Relaxed surfaces of SiC (Pbca)

Miller indices refer to the conventional cell with roughly a = 6.2 Å, b = 5.3 Å, c = 5.2 Å. A slab's termination, or an adsorbate's site, needn't be the most stable one. Unless it was free, the lattice is the bulk crystal's, which may come from another functional.

A (001) slab (16 C and 16 Si atoms), relaxed in r2SCAN:
32
Lattice="5.3442 0 0 0 6.1302 0 0 0 22.405" pbc="T T F"
C 3.118 0.777 7.085
C 0.446 2.288 7.085
Si 4.938 3.781 7.178
Si 2.266 5.414 7.178
C 3.149 3.862 7.542
C 0.477 5.334 7.542
Si 4.847 0.834 7.627
Si 2.175 2.231 7.627
Si 3.128 3.857 9.527
Si 0.456 5.338 9.527
C 4.868 0.81 9.594
C 2.196 2.255 9.594
C 4.86 3.88 10.197
C 2.187 5.316 10.197
Si 3.146 0.816 10.278
Si 0.474 2.249 10.278
Si 4.87 3.881 12.127
Si 2.198 5.314 12.127
C 3.157 0.814 12.208
C 0.485 2.251 12.208
C 3.149 3.875 12.811
C 0.476 5.32 12.811
Si 4.889 0.792 12.878
Si 2.216 2.273 12.878
Si 3.17 3.899 14.778
Si 0.497 5.296 14.778
C 4.868 0.797 14.863
C 2.195 2.268 14.863
Si 3.079 0.716 15.227
Si 0.406 2.349 15.227
C 4.898 3.842 15.32
C 2.226 5.353 15.32
